Relaxed structures from a DFT study of these cases:
- the reaction HfCp(NMe2)3 → Hf(C5H5)(NMe2)2* + NMe2* (HfCp(NMe2)3 = (cyclopentadienyl)tris(dimethylamido)hafnium) on amorphous TiO2 with 4.1 OH per nm²
- the reaction O-H* + HfCp(NMe2)3 → O-Hf(C5H5)(NMe2)2* + HNMe2 (HfCp(NMe2)3 = (cyclopentadienyl)tris(dimethylamido)hafnium) on amorphous TiO2 with 4.1 OH per nm²
- (cyclopentadienyl)tris(dimethylamido)hafnium adsorbed on amorphous TiO2 with 4.1 OH per nm²

They can include metastable forms and reference structures, such as a clean host or a free molecule. Learned potentials proposed many of the starting structures, and made any amorphous part.

A slab (C11H29HfN3O75Ti36), relaxed in r2SCAN+rVV10 with the first 47 atoms held:
155
Lattice="13 0 0 -6.5 11.2583 0 0 0 32.5" pbc="T T F"
O 7.145 3.862 6
O -3.152 5.491 6.403
O 4.19 3.112 6.476
O 3.922 0.177 6.751
Ti 8.773 4.061 6.781
O -2.293 8.465 6.923
O 9.6 2.466 7.042
Ti 5.65 3.967 7.07
Ti -2.344 6.75 7.476
Ti 3.905 1.723 7.724
O 5.365 5.664 7.66
Ti -2.189 10.043 7.885
O -0.652 6.258 7.987
Ti 9.406 1.253 8.396
O 8.118 4.448 8.43
O 4.618 8.38 8.356
O 4.009 11.092 8.418
O 5.609 2.754 8.466
O 7.615 0.843 8.588
O 2.293 1.978 8.579
O -0.467 9.516 8.633
O -3.709 9.711 8.83
Ti 5.281 6.845 9.042
O 4.681 0.531 9.054
O -3.212 6.684 9.059
O 7.301 7.459 9.077
O 1.489 4.777 9.332
O 6.505 10.214 9.358
Ti 4.756 9.804 9.48
Ti 6.247 1.338 9.596
Ti 8.244 5.801 9.605
Ti 0.102 5.889 9.558
Ti -5.104 9.102 9.731
O 9.808 2.031 9.946
O 3.756 6.204 9.909
Ti 1.299 1.832 10.098
Ti 0.307 9.35 10.187
O 2.165 9.78 10.227
O -0.526 1.768 10.281
O 6.402 5.481 10.282
O 0.693 7.411 10.531
Ti 2.87 4.807 10.566
O -1.097 5.112 10.661
O 4.293 3.589 10.766
O 5.373 8.192 10.752
O -0.17 11.157 10.923
O 1.778 0.325 10.963
O 6.787 2.574 11.062
Ti 10.989 1.428 11.195
O 8.909 5.045 11.158
O 1.803 3.083 11.346
O -1.368 8.977 11.318
O 4.385 10.736 11.263
Ti 5.809 4.259 11.442
O -4.413 8.724 11.428
Ti -2.447 4.95 11.839
Ti 2.671 10.135 11.955
O 1.954 5.52 12.102
O 8.77 0.72 12.164
O 10.704 3.056 12.158
O 4.68 5.591 12.335
Ti 1.521 7.307 12.293
Ti -2.87 8.574 12.315
Ti 5.09 7.506 12.374
O 3.131 8.135 12.354
O 0.942 9.354 12.437
O -2.426 6.769 12.529
Ti -0.746 10.416 12.643
Ti 2.172 0.121 12.743
Ti 7.454 1.853 12.67
O -2.704 10.573 12.739
O 6.81 6.982 12.993
O 11.941 1.19 13.089
Ti 1.898 3.432 13.224
O 6.35 3.911 13.306
O 6.243 0.771 13.448
O 5.521 9.036 13.384
O 2.253 1.687 13.588
O -5.534 10.381 13.663
O -2.178 4.76 13.792
Ti -1.443 3.003 13.885
O 0.507 6.907 13.87
Ti 5.457 10.818 13.92
O 0.281 3.655 13.969
H 0.218 5.984 13.951
Ti 7.321 8.365 14.016
O 3.513 10.483 14.003
O 8.384 2.61 14.12
O -3.752 8.191 14.056
O -1.072 9.281 14.101
Ti 4.791 5.027 14.176
O 3.222 4.141 14.26
Ti -2.9 6.447 14.423
O 4.472 6.775 14.578
H 7.095 0.34 14.976
Ti 7.492 4.181 15.033
O 8.562 5.615 15.01
Ti -0.301 8.264 15.343
O 10.777 2.413 15.377
O 1.492 8.811 15.42
O -1.61 6.876 15.542
O 7.879 0.316 15.555
Ti 2.747 10.05 15.612
O 5.9 4.744 15.655
O 6.69 8.101 15.659
O 5.795 11.118 15.681
Ti 9.044 1.876 15.783
H 6.201 10.368 16.143
Ti 4.972 7.503 16.268
O 4.075 9.026 16.415
O 8.147 3.203 16.524
H 3.007 5.793 16.615
O 9.834 0.351 16.816
H 10.808 0.359 16.815
H 3.574 3.828 16.961
O -0.686 8.967 16.981
O 3.721 6.217 17.099
H 7.606 6.428 17.422
H -1.513 8.757 17.425
H 1.962 3.352 17.546
C 3.026 3.447 17.821
H 6.447 5.191 17.936
H 3.394 2.425 18
H 7.22 8.735 18.144
C 6.84 6.182 18.169
N 5.767 7.194 18.165
H 1.318 7.669 18.256
H 5.593 9.249 18.648
C 6.322 8.441 18.703
H 3.337 9.342 18.753
N 3.225 4.273 18.993
H 7.306 6.141 19.157
C 1.923 7.678 19.151
Hf 3.972 6.174 19.261
C 2.989 8.563 19.414
H 5.519 3.617 19.745
H 6.61 8.307 19.753
H 1.617 3.404 20.072
C 2.699 3.591 20.161
H 3.184 2.614 20.303
C 1.788 6.812 20.261
H 1.065 6.016 20.36
H 7.006 4.244 20.477
C 5.914 4.171 20.596
N 5.294 5.483 20.705
C 3.52 8.248 20.683
H 2.87 4.172 21.069
C 2.777 7.164 21.211
H 4.338 8.759 21.166
H 5.736 3.578 21.507
H 6.95 6.296 21.748
C 5.863 6.15 21.857
H 5.417 7.128 22.025
H 2.94 6.685 22.164
H 5.723 5.554 22.773

A slab (C11H29HfN3O75Ti36), relaxed in r2SCAN+rVV10 with the first 47 atoms held:
155
Lattice="13 0 0 -6.5 11.2583 0 0 0 32.5" pbc="T T F"
O 7.145 3.862 6
O -3.152 5.491 6.403
O 4.19 3.112 6.476
O 3.922 0.177 6.751
Ti 8.773 4.061 6.781
O -2.293 8.465 6.923
O 9.6 2.466 7.042
Ti 5.65 3.967 7.07
Ti -2.344 6.75 7.476
Ti 3.905 1.723 7.724
O 5.365 5.664 7.66
Ti -2.189 10.043 7.885
O -0.652 6.258 7.987
Ti 9.406 1.253 8.396
O 8.118 4.448 8.43
O 4.618 8.38 8.356
O 4.009 11.092 8.418
O 5.609 2.754 8.466
O 7.615 0.843 8.588
O 2.293 1.978 8.579
O -0.467 9.516 8.633
O -3.709 9.711 8.83
Ti 5.281 6.845 9.042
O 4.681 0.531 9.054
O -3.212 6.684 9.059
O 7.301 7.459 9.077
O 1.489 4.777 9.332
O 6.505 10.214 9.358
Ti 4.756 9.804 9.48
Ti 6.247 1.338 9.596
Ti 8.244 5.801 9.605
Ti 0.102 5.889 9.558
Ti -5.104 9.102 9.731
O 9.808 2.031 9.946
O 3.756 6.204 9.909
Ti 1.299 1.832 10.098
Ti 0.307 9.35 10.187
O 2.165 9.78 10.227
O -0.526 1.768 10.281
O 6.402 5.481 10.282
O 0.693 7.411 10.531
Ti 2.87 4.807 10.566
O -1.097 5.112 10.661
O 4.293 3.589 10.766
O 5.373 8.192 10.752
O -0.17 11.157 10.923
O 1.778 0.325 10.963
O 6.773 2.572 11.091
O 8.887 5.022 11.149
Ti 10.986 1.422 11.192
O 1.812 3.08 11.338
O -1.374 8.981 11.291
O 4.397 10.722 11.274
Ti 5.804 4.259 11.448
O -4.411 8.768 11.431
Ti -2.465 4.945 11.819
Ti 2.67 10.126 11.946
O 10.689 3.053 12.138
O 1.954 5.513 12.098
O 8.783 0.716 12.151
Ti 1.511 7.3 12.305
Ti -2.847 8.586 12.31
O 4.675 5.594 12.368
Ti 5.071 7.503 12.357
O 3.131 8.119 12.357
O 0.959 9.322 12.43
O -2.485 6.767 12.486
Ti 2.17 0.099 12.728
Ti 7.444 1.802 12.677
Ti -0.73 10.336 12.708
O -2.7 10.584 12.769
O 6.798 7.002 12.983
O 11.913 1.201 13.083
Ti 1.872 3.406 13.205
O 6.298 3.908 13.336
O 5.454 9.006 13.44
O 6.279 0.703 13.5
O 2.19 1.662 13.587
O -5.589 10.374 13.611
O -2.248 4.753 13.774
Ti -1.47 3.02 13.868
O 0.251 3.681 13.918
O 0.547 6.877 13.909
Ti 5.426 10.826 13.902
H 0.298 5.94 13.988
O -3.803 8.22 14.029
Ti 7.311 8.396 13.98
O -1.085 9.103 14.005
O 3.486 10.516 14.01
O 8.35 2.597 14.132
O 3.214 4.077 14.245
Ti 4.761 4.966 14.201
Ti -3.016 6.443 14.362
O 4.408 6.725 14.664
H 7.101 0.375 15.028
O 8.443 5.629 14.992
Ti 7.446 4.156 15.054
O 10.786 2.443 15.38
O 1.393 8.962 15.415
O -1.795 6.922 15.475
Ti -0.282 8.134 15.457
O 7.863 0.375 15.64
Ti 2.73 10.109 15.629
O 5.832 4.646 15.705
O 6.744 8.196 15.689
O 5.789 11.142 15.653
Ti 9.057 1.911 15.802
H 0.294 5.005 15.99
Ti 5.042 7.617 16.133
H 6.252 10.426 16.115
H 2.27 6.389 16.308
O 4.002 9.044 16.442
O 8.172 3.239 16.546
H -1.883 9.594 16.724
O 9.844 0.395 16.835
O -1.021 9.184 16.847
H 10.816 0.388 16.856
C -0.078 5.422 16.934
H -1.158 5.313 16.959
N 0.341 6.831 17.08
H -3.899 8.181 17.081
C 1.806 6.785 17.223
H 2.223 7.767 17.414
H 5.391 5.697 17.48
O 5.057 6.597 17.621
H -2.946 6.796 17.639
H 0.347 4.816 17.736
H 2.103 6.12 18.043
C -3.554 7.643 17.98
H 1.41 10.176 18.237
H 8.554 7.216 18.461
H -4.029 10.183 18.526
Hf -0.844 7.967 18.809
N -2.809 8.498 18.89
C 0.908 9.776 19.104
H -0.852 11.117 19.28
C -3.64 9.576 19.361
H 2.195 8.057 19.709
C -0.281 10.286 19.664
H 0.925 5.721 19.794
N -1.141 6.16 19.753
H -0.126 4.301 19.868
H -2.594 4.632 19.941
C 1.316 8.661 19.878
H -4.519 9.197 19.904
H -3.091 10.24 20.026
H -3.206 6.289 20.121
C -0.024 5.349 20.188
C -2.362 5.636 20.33
C -0.612 9.486 20.785
C 0.38 8.49 20.922
H 0.06 5.335 21.288
H -2.275 5.541 21.424
H -1.475 9.6 21.422
H 0.403 7.72 21.677

A slab (C11H29HfN3O75Ti36), relaxed in r2SCAN+rVV10 with the first 47 atoms held:
155
Lattice="13 0 0 -6.5 11.2583 0 0 0 32.5" pbc="T T F"
O 7.145 3.862 6
O -3.152 5.491 6.403
O 4.19 3.112 6.476
O 3.922 0.177 6.751
Ti 8.773 4.061 6.781
O -2.293 8.465 6.923
O 9.6 2.466 7.042
Ti 5.65 3.967 7.07
Ti -2.344 6.75 7.476
Ti 3.905 1.723 7.724
O 5.365 5.664 7.66
Ti -2.189 10.043 7.885
O -0.652 6.258 7.987
Ti 9.406 1.253 8.396
O 8.118 4.448 8.43
O 4.618 8.38 8.356
O 4.009 11.092 8.418
O 5.609 2.754 8.466
O 7.615 0.843 8.588
O 2.293 1.978 8.579
O -0.467 9.516 8.633
O -3.709 9.711 8.83
Ti 5.281 6.845 9.042
O 4.681 0.531 9.054
O -3.212 6.684 9.059
O 7.301 7.459 9.077
O 1.489 4.777 9.332
O 6.505 10.214 9.358
Ti 4.756 9.804 9.48
Ti 6.247 1.338 9.596
Ti 8.244 5.801 9.605
Ti 0.102 5.889 9.558
Ti -5.104 9.102 9.731
O 9.808 2.031 9.946
O 3.756 6.204 9.909
Ti 1.299 1.832 10.098
Ti 0.307 9.35 10.187
O 2.165 9.78 10.227
O -0.526 1.768 10.281
O 6.402 5.481 10.282
O 0.693 7.411 10.531
Ti 2.87 4.807 10.566
O -1.097 5.112 10.661
O 4.293 3.589 10.766
O 5.373 8.192 10.752
O -0.17 11.157 10.923
O 1.778 0.325 10.963
O 6.778 2.569 11.081
Ti 10.988 1.42 11.195
O 8.899 5.034 11.154
O 1.806 3.084 11.338
O -1.384 8.972 11.253
O 4.387 10.722 11.275
Ti 5.806 4.26 11.447
O -4.384 8.753 11.432
Ti -2.456 4.947 11.833
Ti 2.664 10.117 11.959
O 10.706 3.052 12.143
O 1.961 5.511 12.103
O 8.771 0.716 12.163
Ti 1.499 7.295 12.305
Ti -2.815 8.579 12.326
O 4.686 5.589 12.375
Ti 5.069 7.505 12.36
O 3.124 8.129 12.368
O 0.933 9.352 12.431
O -2.445 6.759 12.528
Ti -0.752 10.422 12.622
Ti 2.15 0.102 12.727
Ti 7.457 1.831 12.681
O -2.698 10.64 12.669
O 6.797 6.996 12.989
O 11.903 1.18 13.094
Ti 1.866 3.419 13.207
O 6.333 3.899 13.326
O 6.261 0.735 13.48
O 5.448 8.991 13.456
O 2.158 1.671 13.577
O -5.591 10.353 13.612
O -2.244 4.734 13.789
Ti -1.459 2.997 13.879
O 0.251 3.682 13.947
O 0.495 6.913 13.853
O -1.222 9.148 13.906
Ti 5.397 10.802 13.928
H 0.257 5.981 13.984
Ti 7.329 8.382 13.987
O 3.467 10.487 14.039
O 8.375 2.591 14.137
O -3.783 8.176 14.064
O 3.244 4.049 14.229
Ti 4.782 4.953 14.203
Ti -2.941 6.424 14.422
O 4.408 6.694 14.689
H 7.071 0.372 15.035
O 8.506 5.609 15.015
Ti 7.484 4.144 15.057
H -2.918 10.775 15.101
O 10.789 2.408 15.387
Ti -0.455 8.341 15.357
O 1.36 8.886 15.458
O 7.845 0.348 15.627
H 4.843 1.547 15.59
O -1.662 6.819 15.561
O 5.868 4.624 15.701
O 6.75 8.181 15.691
Ti 2.681 10.04 15.659
O 5.787 11.126 15.67
Ti 9.066 1.868 15.805
H 2.16 0.265 15.888
Ti 5.045 7.599 16.147
H 6.317 10.471 16.149
C -3.428 10.935 16.061
H -3.766 9.938 16.398
H 3.559 2.31 16.524
O 3.967 8.992 16.467
C 4.393 1.596 16.596
O 8.183 3.203 16.551
O -1.077 9.156 16.737
O 9.814 0.349 16.847
H 10.785 0.324 16.888
N 3.95 0.297 17.032
H 5.137 2.006 17.278
H 5.435 5.659 17.44
H -2.12 7.48 17.428
H 8.525 7.736 17.404
O 5.103 6.554 17.614
H 9.058 6.081 17.786
H 1.568 0.376 17.982
H 7.012 0.456 18.07
C -3.954 7.12 18.137
N -2.577 7.614 18.33
Hf -2.165 10.068 18.343
H 6.895 10.424 18.563
C -5.184 10.983 18.817
C 6.478 0.014 18.897
H -1.927 5.693 18.971
H 0.828 9.221 18.982
H 8.496 7.165 19.073
N -4.095 10.091 19.141
C -1.852 6.745 19.27
H -0.8 7.028 19.299
C 0.137 9.954 19.371
H 5.065 1.627 19.516
C 5.442 0.625 19.648
H 1.051 0.372 19.669
H -2.273 6.847 20.271
H 7.647 8.808 20.273
C -4.417 9.382 20.359
C -0.802 9.747 20.415
H -3.626 8.682 20.64
C -1.528 10.947 20.595
H -0.929 8.841 20.988
H -4.555 10.074 21.208
H -2.325 11.107 21.303

A slab (C11H29HfN3O75Ti36), relaxed in r2SCAN+rVV10 with the first 47 atoms held:
155
Lattice="13 0 0 -6.5 11.2583 0 0 0 32.5" pbc="T T F"
O 7.145 3.862 6
O -3.152 5.491 6.403
O 4.19 3.112 6.476
O 3.922 0.177 6.751
Ti 8.773 4.061 6.781
O -2.293 8.465 6.923
O 9.6 2.466 7.042
Ti 5.65 3.967 7.07
Ti -2.344 6.75 7.476
Ti 3.905 1.723 7.724
O 5.365 5.664 7.66
Ti -2.189 10.043 7.885
O -0.652 6.258 7.987
Ti 9.406 1.253 8.396
O 8.118 4.448 8.43
O 4.618 8.38 8.356
O 4.009 11.092 8.418
O 5.609 2.754 8.466
O 7.615 0.843 8.588
O 2.293 1.978 8.579
O -0.467 9.516 8.633
O -3.709 9.711 8.83
Ti 5.281 6.845 9.042
O 4.681 0.531 9.054
O -3.212 6.684 9.059
O 7.301 7.459 9.077
O 1.489 4.777 9.332
O 6.505 10.214 9.358
Ti 4.756 9.804 9.48
Ti 6.247 1.338 9.596
Ti 8.244 5.801 9.605
Ti 0.102 5.889 9.558
Ti -5.104 9.102 9.731
O 9.808 2.031 9.946
O 3.756 6.204 9.909
Ti 1.299 1.832 10.098
Ti 0.307 9.35 10.187
O 2.165 9.78 10.227
O -0.526 1.768 10.281
O 6.402 5.481 10.282
O 0.693 7.411 10.531
Ti 2.87 4.807 10.566
O -1.097 5.112 10.661
O 4.293 3.589 10.766
O 5.373 8.192 10.752
O -0.17 11.157 10.923
O 1.778 0.325 10.963
O 6.79 2.569 11.065
Ti 10.989 1.43 11.195
O 8.908 5.045 11.158
O 1.802 3.085 11.346
O -1.372 8.982 11.307
O 4.385 10.738 11.264
Ti 5.811 4.255 11.437
O -4.404 8.734 11.427
Ti -2.448 4.954 11.839
Ti 2.672 10.133 11.954
O 1.952 5.519 12.103
O 8.77 0.722 12.167
O 10.703 3.058 12.158
O 4.68 5.584 12.319
Ti 1.52 7.307 12.294
O 3.127 8.137 12.348
Ti -2.863 8.581 12.321
Ti 5.092 7.502 12.378
O 0.94 9.356 12.438
O -2.43 6.773 12.529
Ti -0.745 10.419 12.636
Ti 2.17 0.125 12.744
Ti 7.458 1.853 12.676
O -2.702 10.589 12.737
O 6.817 6.989 12.988
O 11.935 1.193 13.096
Ti 1.893 3.44 13.224
O 6.342 3.909 13.309
O 5.521 9.041 13.382
O 6.249 0.765 13.454
O 2.251 1.695 13.585
O -5.535 10.384 13.671
O -2.187 4.762 13.793
Ti -1.449 3.009 13.888
O 0.518 6.911 13.88
Ti 5.454 10.819 13.921
O 0.275 3.661 13.965
H 0.246 5.983 13.975
Ti 7.316 8.366 14.024
O 3.506 10.481 14.005
O 8.384 2.622 14.122
O -3.762 8.193 14.06
O -1.101 9.239 14.059
Ti 4.784 5.029 14.16
O 3.204 4.16 14.276
Ti -2.91 6.451 14.423
O 4.477 6.788 14.512
H 7.09 0.358 14.984
Ti 7.481 4.194 15.036
O 8.554 5.622 15.014
Ti -0.328 8.27 15.34
O 10.777 2.427 15.387
O 1.454 8.847 15.439
O -1.625 6.877 15.546
O 7.873 0.337 15.564
O 5.893 4.782 15.645
Ti 2.735 10.064 15.616
O 6.671 8.09 15.667
O 5.785 11.109 15.687
Ti 9.041 1.892 15.788
H 6.191 10.356 16.144
Ti 4.944 7.499 16.234
H 2.988 5.669 16.343
O 4.044 9.02 16.415
O 8.132 3.213 16.527
O 9.832 0.363 16.815
H 10.806 0.367 16.807
H 0.326 4.694 16.839
H 1.092 6.291 16.777
O 3.578 6.188 16.899
O -0.766 9.032 16.944
H -1.616 8.83 17.347
C 0.67 5.539 17.457
H 7.378 6.174 17.817
H 5.983 5.097 17.939
H -0.235 5.987 17.905
N 5.526 7.154 18.153
C 6.424 6.006 18.338
H 7.202 8.441 18.27
H 1.232 8.708 18.306
H 4.007 3.739 18.504
N 1.638 5.133 18.453
H 5.639 9.243 18.502
C 6.2 8.331 18.704
H 0.649 3.313 18.857
Hf 3.244 6.362 18.976
H 3.693 9.532 18.976
C 1.8 8.401 19.175
C 1.01 4.213 19.376
H 6.634 5.857 19.403
H 5.445 3.487 19.512
C 4.375 3.732 19.535
C 3.1 8.826 19.533
H 6.316 8.236 19.791
H 0.13 4.659 19.876
H 3.858 2.916 20.058
H 1.709 3.903 20.153
N 4.134 5.011 20.194
H 0.399 6.991 20.176
C 1.35 7.5 20.169
C 3.462 8.175 20.735
C 2.372 7.36 21.131
H 4.396 8.293 21.264
C 4.628 4.974 21.549
H 5.695 4.71 21.574
H 4.511 5.939 22.039
H 2.332 6.725 22.002
H 4.101 4.216 22.149

A slab (C11H29HfN3O75Ti36), relaxed in r2SCAN+rVV10 with the first 47 atoms held:
155
Lattice="13 0 0 -6.5 11.2583 0 0 0 32.5" pbc="T T F"
O 7.145 3.862 6
O -3.152 5.491 6.403
O 4.19 3.112 6.476
O 3.922 0.177 6.751
Ti 8.773 4.061 6.781
O -2.293 8.465 6.923
O 9.6 2.466 7.042
Ti 5.65 3.967 7.07
Ti -2.344 6.75 7.476
Ti 3.905 1.723 7.724
O 5.365 5.664 7.66
Ti -2.189 10.043 7.885
O -0.652 6.258 7.987
Ti 9.406 1.253 8.396
O 8.118 4.448 8.43
O 4.618 8.38 8.356
O 4.009 11.092 8.418
O 5.609 2.754 8.466
O 7.615 0.843 8.588
O 2.293 1.978 8.579
O -0.467 9.516 8.633
O -3.709 9.711 8.83
Ti 5.281 6.845 9.042
O 4.681 0.531 9.054
O -3.212 6.684 9.059
O 7.301 7.459 9.077
O 1.489 4.777 9.332
O 6.505 10.214 9.358
Ti 4.756 9.804 9.48
Ti 6.247 1.338 9.596
Ti 8.244 5.801 9.605
Ti 0.102 5.889 9.558
Ti -5.104 9.102 9.731
O 9.808 2.031 9.946
O 3.756 6.204 9.909
Ti 1.299 1.832 10.098
Ti 0.307 9.35 10.187
O 2.165 9.78 10.227
O -0.526 1.768 10.281
O 6.402 5.481 10.282
O 0.693 7.411 10.531
Ti 2.87 4.807 10.566
O -1.097 5.112 10.661
O 4.293 3.589 10.766
O 5.373 8.192 10.752
O -0.17 11.157 10.923
O 1.778 0.325 10.963
O 6.786 2.575 11.074
Ti 10.985 1.425 11.199
O 8.908 5.048 11.159
O 1.808 3.076 11.346
O -1.388 8.985 11.273
O 4.397 10.721 11.279
Ti 5.808 4.258 11.444
O -4.385 8.745 11.427
Ti -2.449 4.967 11.846
Ti 2.669 10.107 11.958
O 8.798 0.719 12.15
O 10.713 3.065 12.147
O 1.965 5.502 12.104
Ti 1.491 7.288 12.312
Ti -2.829 8.583 12.34
O 4.682 5.585 12.374
Ti 5.055 7.503 12.356
O 3.126 8.127 12.368
O 0.94 9.35 12.431
O -2.434 6.772 12.548
Ti -0.747 10.391 12.64
Ti 2.132 0.102 12.726
Ti 7.479 1.826 12.661
O -2.72 10.642 12.707
O 6.782 6.985 13.008
O 11.906 1.185 13.098
Ti 1.867 3.414 13.21
O 6.335 3.901 13.324
O 6.295 0.727 13.465
O 5.438 8.982 13.459
O 2.14 1.662 13.606
O -5.605 10.339 13.597
O -2.225 4.75 13.809
O 0.486 6.905 13.83
Ti -1.461 3.011 13.885
O -1.214 9.181 13.94
Ti 5.381 10.8 13.91
O 0.259 3.677 13.963
H 0.237 5.977 13.967
Ti 7.308 8.369 14.003
O 3.463 10.482 14.032
O 8.39 2.594 14.123
O -3.801 8.182 14.068
O 3.253 4.026 14.238
Ti 4.784 4.952 14.198
Ti -2.929 6.445 14.457
O 4.387 6.685 14.688
H 7.11 0.358 14.969
H 4.576 0.984 14.959
Ti 7.492 4.145 15.046
O 8.508 5.605 15.027
H -3.299 10.405 15.171
O 10.798 2.402 15.393
Ti -0.48 8.401 15.469
O 1.393 8.861 15.454
O 7.852 0.337 15.605
O -1.694 6.878 15.603
O 5.868 4.616 15.697
O 6.719 8.184 15.714
Ti 2.677 10.027 15.661
O 5.777 11.083 15.669
Ti 9.068 1.858 15.791
H 1.965 0.165 15.957
C 4.431 1.333 15.981
H 3.73 2.168 15.958
H 6.143 10.288 16.091
C -3.679 10.769 16.127
Ti 5.019 7.575 16.157
H 5.38 1.678 16.394
H 1.376 2.21 16.478
O 8.166 3.178 16.54
O 3.982 8.989 16.484
O -0.985 9.359 16.741
H -3.984 9.899 16.707
N 3.906 0.23 16.828
H 10.785 0.329 16.865
O 9.813 0.354 16.854
H 1.5 3.931 16.851
H -1.838 10.757 16.914
C 1.298 2.942 17.285
H 5.411 5.629 17.403
H 0.258 2.938 17.641
O 5.037 6.501 17.614
N 2.234 2.645 18.35
H 6.353 3.556 18.328
H 7.225 1.389 18.517
H -5.353 10.145 18.664
Hf 3.445 1.112 18.801
H -2.841 9.162 18.764
H 4.727 3.946 18.918
H 6.246 0.038 19.075
N 5.27 1.916 19.081
C 5.608 3.33 19.102
C 6.461 1.095 19.247
H 2.411 4.594 19.167
C -3.267 9.903 19.428
C -4.584 10.431 19.367
C 2.126 3.576 19.462
H 1.107 3.605 19.871
H 6.038 3.627 20.07
H 6.9 1.206 20.249
H 2.8 3.288 20.283
C 1.778 0.136 20.389
C -2.597 10.534 20.495
H 0.895 0.721 20.597
H -1.577 10.356 20.799
C 3.018 0.219 21.076
H 3.24 0.86 21.917

A slab (C9H22HfN2O75Ti36), relaxed in r2SCAN+rVV10 with the first 47 atoms held:
145
Lattice="13 0 0 -6.5 11.2583 0 0 0 32.5" pbc="T T F"
O 7.145 3.862 6
O -3.152 5.491 6.403
O 4.19 3.112 6.476
O 3.922 0.177 6.751
Ti 8.773 4.061 6.781
O -2.293 8.465 6.923
O 9.6 2.466 7.042
Ti 5.65 3.967 7.07
Ti -2.344 6.75 7.476
Ti 3.905 1.723 7.724
O 5.365 5.664 7.66
Ti -2.189 10.043 7.885
O -0.652 6.258 7.987
Ti 9.406 1.253 8.396
O 8.118 4.448 8.43
O 4.618 8.38 8.356
O 4.009 11.092 8.418
O 5.609 2.754 8.466
O 7.615 0.843 8.588
O 2.293 1.978 8.579
O -0.467 9.516 8.633
O -3.709 9.711 8.83
Ti 5.281 6.845 9.042
O 4.681 0.531 9.054
O -3.212 6.684 9.059
O 7.301 7.459 9.077
O 1.489 4.777 9.332
O 6.505 10.214 9.358
Ti 4.756 9.804 9.48
Ti 6.247 1.338 9.596
Ti 8.244 5.801 9.605
Ti 0.102 5.889 9.558
Ti -5.104 9.102 9.731
O 9.808 2.031 9.946
O 3.756 6.204 9.909
Ti 1.299 1.832 10.098
Ti 0.307 9.35 10.187
O 2.165 9.78 10.227
O -0.526 1.768 10.281
O 6.402 5.481 10.282
O 0.693 7.411 10.531
Ti 2.87 4.807 10.566
O -1.097 5.112 10.661
O 4.293 3.589 10.766
O 5.373 8.192 10.752
O -0.17 11.157 10.923
O 1.778 0.325 10.963
O 6.773 2.569 11.089
Ti 10.985 1.425 11.196
O 8.895 5.032 11.152
O -1.392 8.983 11.237
O 1.814 3.08 11.338
O 4.395 10.722 11.276
Ti 5.802 4.26 11.448
O -4.394 8.78 11.432
Ti -2.458 4.955 11.831
Ti 2.67 10.112 11.948
O 8.782 0.71 12.149
O 10.687 3.06 12.145
O 1.954 5.516 12.094
Ti 1.493 7.292 12.305
Ti -2.815 8.582 12.317
O 4.669 5.592 12.371
Ti 5.06 7.505 12.355
O 3.119 8.121 12.362
O 0.944 9.332 12.419
O -2.47 6.765 12.508
Ti 2.159 0.079 12.724
Ti 7.45 1.795 12.672
Ti -0.742 10.366 12.662
O -2.694 10.614 12.734
O 6.781 6.995 12.985
O 11.898 1.196 13.09
Ti 1.869 3.381 13.205
O 6.294 3.902 13.334
O 6.284 0.692 13.499
O 5.434 8.993 13.456
O 2.168 1.641 13.588
O -5.604 10.355 13.608
O -2.226 4.764 13.795
Ti -1.473 3.018 13.873
O 0.25 3.667 13.92
O 0.48 6.86 13.864
O -1.175 9.037 13.87
Ti 5.416 10.816 13.908
H 0.306 5.911 13.982
O -3.814 8.198 14.035
Ti 7.308 8.384 13.984
O 3.48 10.522 14.027
O 8.354 2.591 14.122
O 3.214 4.054 14.239
Ti 4.748 4.964 14.201
Ti -3.012 6.448 14.398
O 4.372 6.705 14.689
Ti 7.434 4.146 15.034
O 8.449 5.617 14.967
H 7.086 0.377 15.051
O 10.778 2.462 15.395
Ti -0.335 8.242 15.371
O 1.365 8.994 15.373
O -1.871 6.885 15.642
Ti 2.721 10.107 15.646
O 7.855 0.38 15.652
O 5.834 4.648 15.698
O 6.741 8.174 15.694
O 5.787 11.14 15.656
Ti 9.05 1.906 15.801
H 1.257 5.265 15.909
H -0.493 5.038 16.145
Ti 5.035 7.608 16.139
H 6.289 10.45 16.114
O 3.979 9.024 16.449
O 8.15 3.233 16.53
C 0.427 5.373 16.619
O -1.166 9.057 16.698
O 9.849 0.4 16.833
H 10.821 0.39 16.84
H 10.071 4.849 16.945
H 2.412 6.937 17.008
N 0.314 6.762 17.066
H 0.646 4.706 17.462
H 5.423 5.691 17.492
O 5.092 6.593 17.628
H 8.456 6.871 17.662
C 1.586 7.115 17.703
C -2.885 5.394 17.873
Hf -1.508 7.525 17.951
H 1.611 8.16 18.001
H 0.313 9.924 18.079
C -3.726 6.47 18.247
H 1.765 6.497 18.591
H -1.188 4.417 18.919
C -1.964 5.168 18.912
C 0.099 9.858 19.142
H -0.347 10.813 19.447
C -3.331 6.891 19.545
N -0.805 8.747 19.455
H 1.045 9.753 19.693
C -2.24 6.085 19.948
H -3.787 7.687 20.115
H -1.702 6.147 20.88
C -1.035 8.812 20.891
H -1.82 8.14 21.22
H -1.328 9.829 21.182
H -0.121 8.574 21.453
